Relaxed structures from a DFT study of Rh on Si's site at the Lomer edge dislocation in Si (Fd-3m)

They can include metastable forms and reference structures, such as a clean host or a free molecule. Learned potentials proposed many of the starting structures, and made any amorphous part.

The defect in the dipole's cell (RhSi559, net moment 1 μB), relaxed in r2SCAN:
560
Lattice="19.118 -19.3038 -1.9265 19.1181 19.3038 1.9234 0 0 15.3992" pbc="T T T"
Si 19.168 -17.245 -0.001
Si 21.196 -15.867 -0.002
Si 17.346 -15.845 -0.001
Si 15.884 -11.681 0
Si 19.619 -11.742 -0.001
Si 23.464 -11.734 -0.002
Si 12.103 -11.579 -0.001
Si 25.447 -10.372 -0.001
Si 10.189 -10.287 -0.005
Si 14.029 -10.311 -0.001
Si 17.775 -10.32 -0.001
Si 21.545 -10.348 -0.001
Si 8.273 -6.466 -0.004
Si 12.116 -6.467 -0.003
Si 15.822 -6.316 -0.002
Si 19.532 -6.194 -0.002
Si 23.399 -6.168 -0.001
Si 27.354 -6.039 0
Si 31.278 -6.04 -0.001
Si 10.195 -5.234 -0.003
Si 6.491 -5.016 -0.003
Si 13.9 -5.02 -0.003
Si 17.577 -4.821 -0.002
Si 21.399 -4.806 -0.002
Si 25.293 -4.743 0.002
Si 33.339 -4.744 -0.001
Si 29.318 -4.577 0.001
Si 9.006 -1.239 -0.003
Si 11.389 -1.241 -0.002
Si 5.408 -0.761 -0.001
Si 14.987 -0.763 -0.002
Si 1.532 -0.705 0
Si 18.863 -0.706 0
Si 22.738 -0.661 0.001
Si 35.891 -0.664 0
Si 26.685 -0.513 0.03
Si 31.946 -0.548 0.002
Si 25.734 3.943 1.826
Si 18.849 -18.592 1.924
Si 17.56 -14.489 1.922
Si 21.384 -14.496 1.923
Si 19.517 -13.111 1.923
Si 23.389 -13.137 1.923
Si 15.809 -12.993 1.924
Si 10.192 -9.006 1.919
Si 14.037 -9.022 1.921
Si 17.779 -8.984 1.924
Si 21.548 -8.957 1.924
Si 25.448 -8.937 1.924
Si 29.314 -8.93 1.924
Si 8.262 -7.74 1.922
Si 12.124 -7.744 1.92
Si 15.883 -7.632 1.923
Si 19.625 -7.563 1.923
Si 23.469 -7.571 1.924
Si 27.377 -7.487 1.925
Si 10.196 -3.988 1.922
Si 6.585 -3.715 1.922
Si 13.809 -3.719 1.922
Si 17.394 -3.462 1.922
Si 21.226 -3.434 1.924
Si 25.174 -3.349 1.927
Si 33.465 -3.348 1.924
Si 29.319 -3.12 1.927
Si 8.509 -2.472 1.922
Si 11.887 -2.475 1.922
Si 4.987 -2.094 1.924
Si 15.409 -2.098 1.921
Si 19.207 -2.056 1.922
Si 23.072 -2.022 1.92
Si 35.567 -2.02 1.923
Si 27.07 -1.91 1.928
Si 31.572 -1.902 1.926
Si 7.937 1.898 1.923
Si 12.463 1.896 1.923
Si 3.925 2.025 1.924
Si 16.485 2.025 1.921
Si 20.386 2.066 1.919
Si 24.278 2.133 1.904
Si 34.458 2.103 1.923
Si 30.896 2.505 1.943
Si 10.198 3.111 1.924
Si 6.037 3.344 1.924
Si 14.364 3.342 1.923
Si 18.336 3.439 1.919
Si 22.217 3.475 1.923
Si 28.936 3.719 1.935
Si 32.848 3.727 1.928
Si 8.257 7.481 1.925
Si 12.133 7.481 1.924
Si 16.041 7.569 1.923
Si 19.883 7.567 1.92
Si 23.605 7.646 1.916
Si 27.373 7.758 1.915
Si 10.195 8.923 1.925
Si 14.06 8.932 1.924
Si 17.957 8.958 1.922
Si 21.717 9.002 1.919
Si 25.454 9.025 1.918
Si 23.681 13.002 1.92
Si 16.113 13.135 1.924
Si 19.975 13.115 1.921
Si 18.11 14.501 1.923
Si 21.927 14.493 1.921
Rh 27.222 2.215 2.073
Si 19.195 -17.247 3.849
Si 21.211 -15.866 3.848
Si 17.383 -15.843 3.849
Si 15.882 -11.683 3.849
Si 19.618 -11.742 3.848
Si 23.464 -11.735 3.848
Si 12.085 -11.605 3.817
Si 25.446 -10.372 3.849
Si 10.196 -10.283 3.847
Si 14.015 -10.328 3.832
Si 17.773 -10.321 3.848
Si 21.544 -10.349 3.848
Si 8.274 -6.466 3.847
Si 12.116 -6.469 3.845
Si 15.822 -6.316 3.847
Si 19.532 -6.195 3.848
Si 10.196 -5.234 3.847
Si 6.492 -5.016 3.847
Si 13.9 -5.021 3.846
Si 17.577 -4.821 3.847
Si 21.399 -4.807 3.847
Si 9.009 -1.238 3.846
Si 11.392 -1.24 3.847
Si 5.412 -0.761 3.848
Si 14.992 -0.761 3.845
Si 1.541 -0.706 3.848
Si 18.873 -0.706 3.843
Si 22.77 -0.651 3.833
Si 35.913 -0.667 3.847
Si 7.547 0.548 3.848
Si 12.853 0.546 3.847
Si 3.603 0.671 3.849
Si 16.804 0.669 3.845
Si 20.693 0.711 3.842
Si 24.602 0.775 3.841
Si 10.196 4.572 3.849
Si 6.166 4.741 3.849
Si 14.227 4.739 3.847
Si 18.125 4.806 3.844
Si 21.945 4.819 3.846
Si 32.998 5.022 3.847
Si 25.605 5.075 3.848
Si 29.228 5.14 3.773
Si 8.231 6.034 3.849
Si 12.161 6.033 3.848
Si 16.119 6.165 3.846
Si 19.986 6.196 3.842
Si 23.666 6.341 3.848
Si 31.161 6.4 3.81
Si 17.958 10.348 3.847
Si 21.721 10.333 3.846
Si 25.455 10.304 3.845
Si 14.06 10.367 3.849
Si 16.039 11.733 3.849
Si 19.875 11.75 3.847
Si 23.612 11.691 3.845
Si 22.117 15.849 3.846
Si 18.291 15.87 3.848
Si 20.307 17.254 3.848
Si 23.398 -6.17 3.851
Si 27.353 -6.041 3.851
Si 31.278 -6.041 3.85
Si 25.292 -4.746 3.853
Si 33.338 -4.743 3.851
Si 29.316 -4.58 3.852
Si 26.717 -0.562 3.857
Si 32.005 -0.574 3.858
Si 34.106 0.758 3.85
Si 28.251 1.162 3.877
Si 30.584 1.223 3.876
Si 27.398 6.499 3.851
Si 12.133 11.817 3.851
Si 25.722 3.716 5.739
Si 18.845 -18.59 5.774
Si 17.573 -14.486 5.775
Si 21.39 -14.495 5.774
Si 19.525 -13.108 5.774
Si 23.392 -13.136 5.773
Si 15.822 -12.991 5.778
Si 10.197 -9.005 5.772
Si 14.032 -9.032 5.76
Si 17.777 -8.986 5.774
Si 21.547 -8.958 5.774
Si 25.448 -8.937 5.775
Si 29.314 -8.931 5.774
Si 8.264 -7.741 5.771
Si 12.127 -7.742 5.771
Si 15.878 -7.639 5.766
Si 19.624 -7.564 5.773
Si 23.468 -7.572 5.776
Si 27.376 -7.488 5.776
Si 10.198 -3.988 5.771
Si 6.586 -3.714 5.771
Si 13.811 -3.717 5.769
Si 17.394 -3.463 5.771
Si 21.229 -3.428 5.767
Si 25.169 -3.352 5.78
Si 33.468 -3.349 5.78
Si 29.324 -3.123 5.781
Si 8.51 -2.472 5.771
Si 11.888 -2.475 5.771
Si 4.987 -2.093 5.773
Si 15.41 -2.096 5.77
Si 19.207 -2.054 5.77
Si 23.077 -2.013 5.765
Si 35.568 -2.017 5.773
Si 27.076 -1.921 5.79
Si 31.575 -1.906 5.784
Si 7.939 1.898 5.773
Si 12.456 1.895 5.772
Si 3.935 2.024 5.774
Si 16.463 2.021 5.77
Si 20.324 2.052 5.767
Si 24.125 2.097 5.764
Si 34.517 2.098 5.774
Si 27.634 2.447 5.755
Si 31.008 2.489 5.788
Si 10.197 3.11 5.773
Si 6.042 3.344 5.774
Si 14.353 3.341 5.772
Si 18.304 3.436 5.769
Si 22.134 3.458 5.768
Si 32.928 3.729 5.779
Si 29.3 3.987 5.756
Si 8.257 7.481 5.774
Si 12.134 7.48 5.774
Si 16.043 7.568 5.772
Si 19.886 7.563 5.769
Si 23.61 7.643 5.775
Si 27.383 7.766 5.776
Si 10.195 8.923 5.775
Si 14.061 8.931 5.773
Si 17.959 8.956 5.771
Si 21.719 8.998 5.771
Si 25.456 9.022 5.771
Si 23.681 13.003 5.77
Si 16.112 13.136 5.775
Si 19.975 13.116 5.772
Si 18.11 14.502 5.774
Si 21.927 14.494 5.772
Si 19.193 -17.247 7.7
Si 21.21 -15.865 7.699
Si 17.382 -15.842 7.7
Si 15.887 -11.681 7.703
Si 19.623 -11.74 7.7
Si 23.466 -11.734 7.699
Si 12.116 -11.565 7.697
Si 25.447 -10.372 7.7
Si 10.193 -10.288 7.694
Si 14.039 -10.3 7.698
Si 17.777 -10.32 7.701
Si 21.547 -10.347 7.7
Si 8.276 -6.465 7.695
Si 12.121 -6.465 7.694
Si 15.817 -6.326 7.697
Si 19.533 -6.193 7.696
Si 23.397 -6.17 7.702
Si 27.353 -6.04 7.702
Si 31.278 -6.042 7.702
Si 10.198 -5.234 7.696
Si 6.493 -5.015 7.695
Si 13.903 -5.018 7.695
Si 17.573 -4.827 7.695
Si 21.4 -4.802 7.694
Si 25.29 -4.745 7.705
Si 33.34 -4.745 7.703
Si 29.318 -4.581 7.704
Si 9.007 -1.24 7.697
Si 11.389 -1.242 7.697
Si 5.41 -0.761 7.698
Si 14.984 -0.764 7.696
Si 1.538 -0.705 7.699
Si 18.856 -0.711 7.695
Si 22.733 -0.666 7.693
Si 35.901 -0.665 7.699
Si 26.674 -0.554 7.702
Si 31.96 -0.543 7.701
Si 7.546 0.548 7.698
Si 12.848 0.546 7.697
Si 3.602 0.671 7.699
Si 16.792 0.668 7.696
Si 20.667 0.709 7.694
Si 24.543 0.765 7.694
Si 34.093 0.768 7.7
Si 28.122 1.239 7.712
Si 30.501 1.245 7.706
Si 10.196 4.571 7.698
Si 6.168 4.741 7.699
Si 14.224 4.739 7.697
Si 18.12 4.806 7.694
Si 21.936 4.815 7.692
Si 25.617 5.021 7.669
Si 33.014 5.026 7.704
Si 29.302 5.224 7.692
Si 8.232 6.034 7.699
Si 12.16 6.033 7.698
Si 16.116 6.166 7.697
Si 19.983 6.195 7.694
Si 23.687 6.31 7.685
Si 27.394 6.476 7.69
Si 31.22 6.462 7.692
Si 17.958 10.347 7.697
Si 21.722 10.331 7.695
Si 25.456 10.304 7.696
Si 14.06 10.366 7.699
Si 16.039 11.733 7.699
Si 19.876 11.749 7.697
Si 23.613 11.69 7.695
Si 12.133 11.816 7.701
Si 18.29 15.873 7.698
Si 22.118 15.851 7.696
Si 20.308 17.256 7.697
Si 18.842 -18.591 9.624
Si 17.569 -14.487 9.626
Si 21.388 -14.496 9.624
Si 19.523 -13.109 9.625
Si 23.391 -13.137 9.624
Si 15.815 -12.996 9.628
Si 10.2 -9 9.613
Si 14.032 -9.032 9.636
Si 17.779 -8.983 9.625
Si 21.548 -8.955 9.627
Si 25.448 -8.936 9.625
Si 29.313 -8.931 9.625
Si 8.264 -7.74 9.619
Si 12.13 -7.739 9.618
Si 15.879 -7.637 9.629
Si 19.626 -7.56 9.623
Si 23.469 -7.569 9.629
Si 27.376 -7.487 9.626
Si 10.196 -3.989 9.621
Si 6.585 -3.715 9.621
Si 13.809 -3.719 9.622
Si 17.39 -3.465 9.62
Si 21.221 -3.435 9.622
Si 25.168 -3.343 9.628
Si 33.462 -3.342 9.625
Si 29.317 -3.115 9.627
Si 8.508 -2.473 9.621
Si 11.886 -2.475 9.622
Si 4.986 -2.094 9.623
Si 15.406 -2.097 9.621
Si 19.2 -2.057 9.62
Si 23.063 -2.019 9.622
Si 35.566 -2.018 9.624
Si 27.065 -1.898 9.631
Si 31.566 -1.893 9.627
Si 7.938 1.897 9.623
Si 12.453 1.895 9.622
Si 3.934 2.024 9.624
Si 16.457 2.021 9.621
Si 20.314 2.053 9.619
Si 24.111 2.1 9.617
Si 34.514 2.1 9.625
Si 27.617 2.476 9.641
Si 30.993 2.476 9.635
Si 10.195 3.11 9.623
Si 6.042 3.344 9.624
Si 14.349 3.341 9.622
Si 18.297 3.437 9.62
Si 22.123 3.46 9.619
Si 25.702 3.729 9.603
Si 32.915 3.722 9.629
Si 29.303 3.989 9.625
Si 8.257 7.481 9.625
Si 12.133 7.48 9.624
Si 16.041 7.568 9.622
Si 19.883 7.564 9.619
Si 23.615 7.626 9.609
Si 27.38 7.751 9.614
Si 10.195 8.923 9.626
Si 14.06 8.931 9.624
Si 17.958 8.956 9.621
Si 21.725 8.989 9.614
Si 25.457 9.015 9.617
Si 23.682 13.005 9.618
Si 16.113 13.134 9.626
Si 19.972 13.12 9.618
Si 18.108 14.504 9.622
Si 21.927 14.495 9.62
Si 19.187 -17.248 11.55
Si 21.207 -15.867 11.548
Si 23.463 -11.735 11.549
Si 25.446 -10.372 11.549
Si 10.2 -10.275 11.538
Si 17.772 -10.32 11.55
Si 21.543 -10.349 11.55
Si 8.274 -6.466 11.545
Si 12.116 -6.468 11.546
Si 15.822 -6.315 11.549
Si 19.533 -6.193 11.549
Si 31.277 -6.038 11.55
Si 10.195 -5.234 11.546
Si 6.491 -5.016 11.546
Si 13.9 -5.02 11.547
Si 17.577 -4.819 11.548
Si 21.399 -4.804 11.549
Si 33.337 -4.741 11.549
Si 9.005 -1.24 11.546
Si 11.388 -1.242 11.547
Si 5.409 -0.761 11.548
Si 14.982 -0.764 11.546
Si 1.535 -0.705 11.549
Si 18.854 -0.712 11.546
Si 22.729 -0.665 11.547
Si 35.897 -0.664 11.549
Si 7.545 0.547 11.548
Si 12.847 0.546 11.547
Si 3.6 0.671 11.549
Si 16.791 0.668 11.546
Si 20.663 0.71 11.545
Si 24.537 0.769 11.546
Si 34.088 0.767 11.55
Si 10.195 4.571 11.549
Si 6.166 4.741 11.549
Si 14.223 4.739 11.548
Si 18.117 4.807 11.545
Si 21.931 4.818 11.543
Si 25.606 5.032 11.526
Si 8.231 6.033 11.55
Si 12.159 6.032 11.549
Si 16.114 6.166 11.547
Si 19.98 6.197 11.544
Si 23.677 6.318 11.535
Si 27.389 6.481 11.54
Si 17.958 10.347 11.547
Si 21.717 10.339 11.53
Si 25.457 10.304 11.539
Si 14.06 10.366 11.55
Si 16.039 11.731 11.55
Si 23.613 11.691 11.541
Si 19.872 11.754 11.539
Si 18.289 15.872 11.548
Si 22.116 15.85 11.546
Si 20.306 17.255 11.547
Si 17.375 -15.844 11.55
Si 15.881 -11.683 11.552
Si 19.617 -11.742 11.55
Si 12.085 -11.603 11.581
Si 14.014 -10.327 11.565
Si 23.401 -6.162 11.554
Si 27.353 -6.037 11.551
Si 25.297 -4.733 11.558
Si 29.315 -4.575 11.552
Si 26.668 -0.544 11.557
Si 31.954 -0.543 11.554
Si 28.116 1.248 11.581
Si 30.495 1.247 11.565
Si 33.004 5.02 11.556
Si 29.3 5.234 11.552
Si 31.219 6.467 11.551
Si 12.133 11.815 11.552
Si 23.592 7.665 13.435
Si 18.837 -18.592 13.474
Si 17.557 -14.489 13.476
Si 21.383 -14.496 13.473
Si 19.515 -13.111 13.475
Si 23.388 -13.137 13.473
Si 15.805 -12.994 13.477
Si 10.192 -9.005 13.47
Si 14.037 -9.021 13.475
Si 17.779 -8.984 13.474
Si 21.548 -8.957 13.473
Si 25.448 -8.936 13.474
Si 29.314 -8.93 13.473
Si 8.262 -7.74 13.47
Si 12.124 -7.743 13.472
Si 15.883 -7.631 13.473
Si 19.625 -7.562 13.473
Si 23.468 -7.571 13.474
Si 27.377 -7.486 13.475
Si 10.196 -3.988 13.471
Si 6.584 -3.715 13.471
Si 13.809 -3.718 13.472
Si 17.394 -3.46 13.473
Si 21.225 -3.432 13.474
Si 25.178 -3.33 13.487
Si 33.462 -3.344 13.475
Si 29.319 -3.112 13.477
Si 8.508 -2.473 13.471
Si 11.886 -2.475 13.472
Si 4.985 -2.094 13.473
Si 15.408 -2.096 13.472
Si 19.205 -2.052 13.473
Si 23.068 -2.014 13.475
Si 35.564 -2.018 13.474
Si 27.08 -1.876 13.488
Si 31.565 -1.899 13.477
Si 7.937 1.897 13.473
Si 12.454 1.895 13.473
Si 3.932 2.024 13.474
Si 16.459 2.021 13.472
Si 20.316 2.054 13.47
Si 24.111 2.103 13.47
Si 34.505 2.099 13.476
Si 27.613 2.475 13.526
Si 30.977 2.481 13.495
Si 10.195 3.11 13.473
Si 6.04 3.343 13.474
Si 14.35 3.341 13.473
Si 18.298 3.437 13.471
Si 22.123 3.462 13.469
Si 25.699 3.733 13.451
Si 32.905 3.719 13.484
Si 29.29 4.002 13.489
Si 8.256 7.481 13.475
Si 12.133 7.48 13.474
Si 16.041 7.568 13.472
Si 19.883 7.565 13.469
Si 27.389 7.775 13.451
Si 10.195 8.922 13.475
Si 14.06 8.931 13.474
Si 17.958 8.955 13.472
Si 21.706 9.014 13.453
Si 25.455 9.024 13.465
Si 23.68 13.003 13.467
Si 16.111 13.137 13.473
Si 19.974 13.115 13.469
Si 18.11 14.502 13.473
Si 21.926 14.494 13.47
Si 25.569 5.144 15.293
Si 7.544 0.547 15.398
Si 12.85 0.546 15.397
Si 3.598 0.67 15.399
Si 16.797 0.668 15.396
Si 20.677 0.711 15.395
Si 24.554 0.765 15.391
Si 34.076 0.762 15.398
Si 30.488 1.241 15.424
Si 10.195 4.571 15.398
Si 6.165 4.741 15.399
Si 14.225 4.739 15.398
Si 18.122 4.808 15.396
Si 21.941 4.82 15.394
Si 32.992 5.023 15.406
Si 8.23 6.033 15.399
Si 12.16 6.032 15.399
Si 16.117 6.166 15.398
Si 19.983 6.196 15.397
Si 23.631 6.378 15.362
Si 31.153 6.401 15.435
Si 27.406 6.508 15.373
Si 17.957 10.348 15.396
Si 21.721 10.332 15.39
Si 25.454 10.305 15.391
Si 14.06 10.367 15.398
Si 16.039 11.733 15.398
Si 19.876 11.75 15.395
Si 23.611 11.692 15.392
Si 12.133 11.817 15.4
Si 22.115 15.849 15.396
Si 18.288 15.872 15.398
Si 20.305 17.255 15.397
Si 28.107 1.322 15.526
Si 29.226 5.132 15.487
